Relaxed structures from a DFT study of AlEt3 adsorbed on amorphous Al2O3 with 7.2 F per nm²

They can include metastable forms and reference structures, such as a clean host or a free molecule. Learned potentials proposed many of the starting structures, and made any amorphous part.

A slab (Al37C6F8H21O53), relaxed in r2SCAN+rVV10 with the first 52 atoms held:
125
Lattice="10.3634 0 0 -0.0736 10.699 0 0 0 32" pbc="T T F"
H 0.559 4.656 5
H 9.607 0.713 5.199
H 5.632 10.403 5.731
O 0.467 5.129 5.829
O 9.748 10.666 5.761
H 9.216 6.821 6.071
O 5.081 10.394 6.52
H 5.85 3.325 6.611
H 1.074 0.032 6.696
O 8.667 6.339 6.703
O 9.895 2.857 6.856
O 7.309 9.059 6.923
O 7.394 1.112 7.008
O 5.21 2.731 7.013
O 2.407 3.369 7.13
Al 9.449 4.684 7.081
Al 1.776 5.05 7.104
O 2.843 6.349 7.106
Al 8.641 10.293 7.097
O 1.708 0.529 7.281
Al 1.059 2.227 7.485
Al 5.694 1.061 7.626
O 7.882 4.029 7.639
O 9.609 8.793 7.656
Al 8.473 2.212 7.85
Al 5.698 9.097 7.78
Al 8.071 7.673 7.858
O 3.776 9.044 8.201
Al 3.864 3.176 8.336
O 0.419 4.942 8.326
O 9.387 0.712 8.424
Al 3.141 7.388 8.432
O 4.031 1.361 8.509
O 6.329 7.542 8.528
Al 2.936 10.63 8.5
O 5.972 10.427 8.972
Al 6.879 4.149 9.114
O 0.801 2.328 9.245
O 5.134 4.168 9.174
Al 10.305 8.272 9.16
O 1.593 7.613 9.329
O 9.011 7.104 9.36
O 7.605 2.534 9.503
O 2.728 4.054 9.619
Al 0.226 0.58 9.739
O 4.096 6.629 9.674
Al 0.954 4.024 9.782
O 1.936 10.629 9.955
O 7.274 5.504 10.122
Al 5.875 6.843 10.183
O 9.971 9.604 10.252
Al 4.009 4.947 10.604
Al 8.883 5.934 10.681
Al 5.901 10.091 10.688
O 10.063 4.584 10.876
Al 8.13 1.854 11.042
Al 1.992 7.249 11.047
O 9.807 1.266 11.241
O 6.343 8.365 11.213
O 7.019 0.568 11.483
O 2.479 5.632 11.527
O 5.215 5.71 11.649
O 0.325 7.463 11.667
Al 2.601 10.431 11.693
O 4.465 10.559 11.664
Al 10.083 9.141 11.908
O 2.776 8.54 11.987
O 8.036 3.244 12.11
O 2.3 1.436 12.343
O 5.236 2.477 12.355
O 8.64 5.965 12.448
O 0.894 10.197 12.601
Al 9.502 4.334 12.701
Al 0.453 1.212 12.759
Al 5.732 0.701 12.937
Al 7.055 8.402 12.947
F 0.354 2.999 12.976
O 8.84 8.568 12.983
Al 3.617 2.33 13.082
Al 6.663 3.176 13.237
Al 2.251 5.229 13.267
Al 9.931 6.946 13.343
Al 5.148 5.933 13.391
O 0.539 5.429 13.473
O 3.191 3.872 13.594
O 6.601 9.948 13.639
Al 2.757 8.13 13.73
O 3.469 6.514 13.852
O 6.471 7.036 13.882
F 4.277 1.02 14.082
O 9.501 1.156 14.111
O 6.863 1.665 14.121
O 6.126 4.614 14.051
F 1.058 7.871 14.157
O 8.699 4.099 14.374
Al 7.911 0.289 14.478
Al 7.563 5.614 14.701
F 3.416 9.304 14.661
F 9 6.744 14.862
Al 9.477 2.691 15.094
F 0.616 2.925 15.745
F 8.083 10.344 15.983
H 5.256 2.597 16.23
F 8.413 2.459 16.493
H 6.415 4.64 16.609
C 7.259 5.356 16.663
H 8.224 4.895 16.941
H 6.031 0.308 17.052
H 4.308 0.561 17.3
C 5.473 2.414 17.29
H 5.996 6.983 17.336
H 7.71 7.28 17.539
C 5.3 0.916 17.589
C 6.94 6.511 17.612
Al 7.229 3.16 17.685
H 4.715 2.991 17.837
H 10.203 3.657 18.457
H 5.427 0.702 18.654
H 6.867 6.212 18.662
H 9.415 5.168 18.899
C 9.557 4.127 19.204
C 8.215 3.393 19.345
H 8.388 2.387 19.749
H 7.589 3.892 20.093
H 10.115 4.146 20.143

A slab (Al37C6F8H21O53), relaxed in r2SCAN+rVV10 with the first 52 atoms held:
125
Lattice="10.3634 0 0 -0.0736 10.699 0 0 0 32" pbc="T T F"
H 0.559 4.656 5
H 9.607 0.713 5.199
H 5.632 10.403 5.731
O 0.467 5.129 5.829
O 9.748 10.666 5.761
H 9.216 6.821 6.071
O 5.081 10.394 6.52
H 5.85 3.325 6.611
H 1.074 0.032 6.696
O 8.667 6.339 6.703
O 9.895 2.857 6.856
O 7.309 9.059 6.923
O 7.394 1.112 7.008
O 5.21 2.731 7.013
O 2.407 3.369 7.13
Al 9.449 4.684 7.081
Al 1.776 5.05 7.104
O 2.843 6.349 7.106
Al 8.641 10.293 7.097
O 1.708 0.529 7.281
Al 1.059 2.227 7.485
Al 5.694 1.061 7.626
O 7.882 4.029 7.639
O 9.609 8.793 7.656
Al 8.473 2.212 7.85
Al 5.698 9.097 7.78
Al 8.071 7.673 7.858
O 3.776 9.044 8.201
Al 3.864 3.176 8.336
O 0.419 4.942 8.326
O 9.387 0.712 8.424
Al 3.141 7.388 8.432
O 4.031 1.361 8.509
O 6.329 7.542 8.528
Al 2.936 10.63 8.5
O 5.972 10.427 8.972
Al 6.879 4.149 9.114
O 0.801 2.328 9.245
O 5.134 4.168 9.174
Al 10.305 8.272 9.16
O 1.593 7.613 9.329
O 9.011 7.104 9.36
O 7.605 2.534 9.503
O 2.728 4.054 9.619
Al 0.226 0.58 9.739
O 4.096 6.629 9.674
Al 0.954 4.024 9.782
O 1.936 10.629 9.955
O 7.274 5.504 10.122
Al 5.875 6.843 10.183
O 9.971 9.604 10.252
Al 4.009 4.947 10.604
Al 8.881 5.938 10.689
Al 5.887 10.093 10.689
O 10.058 4.589 10.876
Al 8.119 1.853 11.048
Al 1.99 7.246 11.042
O 9.799 1.276 11.225
O 6.32 8.365 11.233
O 7.003 0.571 11.475
O 2.47 5.622 11.521
O 5.226 5.679 11.668
O 0.32 7.451 11.658
Al 2.597 10.448 11.684
O 4.455 10.577 11.66
Al 10.079 9.144 11.908
O 2.765 8.552 11.966
O 8.012 3.265 12.102
O 2.29 1.458 12.326
O 5.229 2.535 12.353
O 8.62 5.937 12.47
O 0.9 10.201 12.588
Al 0.438 1.219 12.746
Al 9.493 4.317 12.701
Al 5.746 0.702 12.941
O 8.835 8.525 12.948
F 0.356 3.018 12.954
Al 7.055 8.452 12.981
Al 3.61 2.346 13.065
Al 6.662 3.188 13.255
Al 2.228 5.228 13.265
Al 9.924 6.95 13.324
Al 5.099 5.992 13.382
O 0.515 5.423 13.477
O 3.191 3.886 13.624
Al 2.714 8.167 13.709
O 6.589 9.979 13.677
O 3.433 6.554 13.787
O 6.493 7.004 13.862
O 9.507 1.163 14.04
F 4.265 1.036 14.059
O 6.838 1.669 14.084
F 1.028 7.879 14.145
O 5.988 4.604 14.209
O 8.578 4.072 14.38
Al 7.924 0.36 14.645
Al 7.604 5.657 14.674
F 3.398 9.312 14.655
F 9.02 6.733 14.868
Al 9.371 2.625 15.119
F 8.273 9.863 15.725
F 0.443 3.054 15.816
H 2.28 5.032 15.783
Al 5.479 4.542 16.081
F 8.304 1.779 16.154
H 4.177 6.842 16.179
H 5.931 1.999 16.393
H 4.248 2.433 16.521
C 2.693 5.347 16.744
C 7.31 5.611 16.716
C 4.137 5.859 16.655
H 7.846 7.737 16.711
C 5.261 2.75 16.806
H 8.357 5.279 16.81
H 6.18 7.442 17.148
H 2.014 6.098 17.157
C 7.192 7.055 17.251
H 2.621 4.46 17.377
H 6.883 4.932 17.481
H 4.481 6.058 17.683
C 5.369 2.762 18.341
H 7.465 7.106 18.307
H 6.397 2.943 18.668
H 5.064 1.808 18.777
H 4.741 3.533 18.798

A slab (Al37C6F8H21O53), relaxed in r2SCAN+rVV10 with the first 52 atoms held:
125
Lattice="10.3634 0 0 -0.0736 10.699 0 0 0 32" pbc="T T F"
H 0.559 4.656 5
H 9.607 0.713 5.199
H 5.632 10.403 5.731
O 0.467 5.129 5.829
O 9.748 10.666 5.761
H 9.216 6.821 6.071
O 5.081 10.394 6.52
H 5.85 3.325 6.611
H 1.074 0.032 6.696
O 8.667 6.339 6.703
O 9.895 2.857 6.856
O 7.309 9.059 6.923
O 7.394 1.112 7.008
O 5.21 2.731 7.013
O 2.407 3.369 7.13
Al 9.449 4.684 7.081
Al 1.776 5.05 7.104
O 2.843 6.349 7.106
Al 8.641 10.293 7.097
O 1.708 0.529 7.281
Al 1.059 2.227 7.485
Al 5.694 1.061 7.626
O 7.882 4.029 7.639
O 9.609 8.793 7.656
Al 8.473 2.212 7.85
Al 5.698 9.097 7.78
Al 8.071 7.673 7.858
O 3.776 9.044 8.201
Al 3.864 3.176 8.336
O 0.419 4.942 8.326
O 9.387 0.712 8.424
Al 3.141 7.388 8.432
O 4.031 1.361 8.509
O 6.329 7.542 8.528
Al 2.936 10.63 8.5
O 5.972 10.427 8.972
Al 6.879 4.149 9.114
O 0.801 2.328 9.245
O 5.134 4.168 9.174
Al 10.305 8.272 9.16
O 1.593 7.613 9.329
O 9.011 7.104 9.36
O 7.605 2.534 9.503
O 2.728 4.054 9.619
Al 0.226 0.58 9.739
O 4.096 6.629 9.674
Al 0.954 4.024 9.782
O 1.936 10.629 9.955
O 7.274 5.504 10.122
Al 5.875 6.843 10.183
O 9.971 9.604 10.252
Al 4.009 4.947 10.604
Al 8.881 5.937 10.681
Al 5.895 10.096 10.691
O 10.056 4.592 10.867
Al 8.124 1.853 11.045
Al 1.994 7.253 11.043
O 9.801 1.266 11.233
O 6.326 8.359 11.224
O 7.017 0.566 11.481
O 2.468 5.628 11.515
O 5.225 5.674 11.671
O 0.327 7.464 11.662
Al 2.603 10.452 11.689
O 4.466 10.579 11.665
Al 10.086 9.152 11.909
O 2.77 8.558 11.968
O 8.022 3.257 12.103
O 2.31 1.457 12.344
O 5.273 2.511 12.396
O 8.63 5.953 12.456
O 0.902 10.209 12.595
Al 9.498 4.322 12.692
Al 0.448 1.229 12.758
Al 5.755 0.701 12.95
F 0.366 3.022 12.902
Al 7.058 8.413 12.956
O 8.841 8.543 12.962
Al 3.637 2.343 13.081
Al 6.714 3.171 13.303
Al 2.232 5.229 13.259
Al 9.934 6.951 13.32
Al 5.094 5.953 13.393
O 0.52 5.423 13.47
O 3.239 3.909 13.584
Al 2.724 8.165 13.711
O 6.606 9.949 13.65
O 3.435 6.551 13.789
O 6.493 6.982 13.857
F 4.282 1.027 14.078
O 9.514 1.174 14.074
O 6.877 1.64 14.123
F 1.036 7.88 14.147
O 6.004 4.586 14.232
O 8.587 4.082 14.358
Al 7.95 0.294 14.544
Al 7.609 5.653 14.688
F 3.41 9.311 14.654
F 9.024 6.739 14.861
Al 9.414 2.664 15.153
F 0.592 3.076 15.611
H 2.324 4.994 15.782
F 8.235 10.008 15.824
Al 5.509 4.523 16.111
H 4.212 6.826 16.168
H 5.944 1.98 16.369
F 8.41 2.114 16.365
H 4.272 2.424 16.612
C 2.72 5.341 16.739
C 7.337 5.611 16.727
C 4.165 5.85 16.658
H 7.867 7.74 16.722
C 5.305 2.729 16.831
H 8.385 5.281 16.816
H 2.034 6.105 17.117
H 6.203 7.439 17.164
C 7.216 7.054 17.262
H 2.637 4.476 17.399
H 6.922 4.927 17.494
H 4.5 6.063 17.686
H 7.493 7.107 18.316
C 5.521 2.724 18.355
H 6.574 2.881 18.603
H 5.233 1.769 18.802
H 4.941 3.5 18.865
